Relaxed structures from a DFT study of the gas-phase reaction Al(CH3CH(CH3)O)(CH3)2 + SiF(OSiH3)3 → Al(CH3)2F + Si(OSiH3)3(OCH(CH3)2); second reactant: a molecular model of a fluoride, surface modeled: silica

They can include metastable forms and fragments. Learned potentials proposed many of the starting structures.

A free molecule (1 F, 9 H, 3 O and 4 Si atoms, singlet), relaxed in ωB97X-D3(BJ):
17
pbc="F F F"
F -2.31 -0.972 1.656
Si -1.094 -0.462 0.784
O -1.052 1.151 0.864
Si -0.706 2.385 -0.168
H -1.962 3.052 -0.585
H 0.173 3.35 0.532
H -0.005 1.849 -1.366
O 0.265 -1.095 1.386
Si 1.815 -0.586 1.608
H 2.058 0.635 0.796
H 2.73 -1.666 1.17
H 2.038 -0.281 3.042
O -1.321 -0.949 -0.739
Si -0.369 -1.487 -1.97
H -0.779 -0.797 -3.216
H -0.534 -2.952 -2.123
H 1.054 -1.175 -1.672

The products' complex (1 Al, 5 C, 1 F, 22 H, 4 O and 4 Si atoms, singlet), relaxed in ωB97X-D3(BJ):
37
pbc="F F F"
Al 1.273 -0.507 1.259
C 2.224 1.08 1.903
H 2.313 1.871 1.14
H 3.256 0.779 2.158
H 1.803 1.537 2.814
C 0.831 -1.998 2.443
H 1.692 -2.681 2.549
H 0.558 -1.669 3.46
H -0.007 -2.603 2.054
C -0.943 2.384 0.619
H -0.93 2.495 -0.476
H 0.054 2.631 1.01
H -1.669 3.104 1.027
C -1.342 0.973 1.014
H -2.326 0.731 0.593
C -1.372 0.727 2.512
H -0.405 0.962 2.981
H -2.134 1.378 2.965
H -1.63 -0.318 2.732
O -0.403 0.023 0.396
F 1.895 -1.02 -0.26
Si -0.635 -0.534 -1.183
O -2.164 -0.141 -1.549
Si -2.835 0.673 -2.815
H -4.306 0.618 -2.643
H -2.448 0.045 -4.101
H -2.387 2.089 -2.797
O 0.311 0.251 -2.218
Si 1.86 0.758 -2.493
H 2.752 -0.374 -2.821
H 1.769 1.661 -3.67
H 2.361 1.535 -1.338
O -0.486 -2.127 -1.184
Si 0.646 -3.304 -1.449
H -0.095 -4.445 -2.045
H 1.253 -3.741 -0.174
H 1.669 -2.84 -2.412

The reactants' complex (1 Al, 5 C, 1 F, 22 H, 4 O and 4 Si atoms, singlet), relaxed in ωB97X-D3(BJ):
37
pbc="F F F"
Al 0.263 1.762 0.276
C -0.734 2.858 -0.99
H -1.029 2.278 -1.881
H -1.651 3.292 -0.556
H -0.124 3.708 -1.345
C 1.028 2.449 1.934
H 1.904 3.091 1.729
H 0.316 3.067 2.507
H 1.374 1.637 2.596
C -2.209 0.838 2.045
H -1.456 0.82 2.846
H -2.245 1.853 1.614
H -3.195 0.631 2.488
C -1.898 -0.198 0.977
H -1.859 -1.2 1.425
C -2.875 -0.182 -0.185
H -2.601 -0.938 -0.935
H -3.889 -0.411 0.177
H -2.89 0.808 -0.666
O -0.555 0.08 0.484
F -0.487 -2.289 -0.076
Si 0.495 -0.981 -0.4
O 1.835 -1.654 0.279
Si 2.106 -3.173 0.865
H 3.542 -3.23 1.237
H 1.279 -3.426 2.071
H 1.824 -4.201 -0.167
O 0.32 -1.029 -2.026
Si -0.316 -2.173 -3.021
H -1.788 -2.273 -2.843
H 0.302 -3.499 -2.772
H -0.03 -1.75 -4.414
O 1.438 0.608 -0.524
Si 3.098 0.663 -0.649
H 3.407 2.049 -1.089
H 3.553 -0.305 -1.668
H 3.75 0.422 0.657
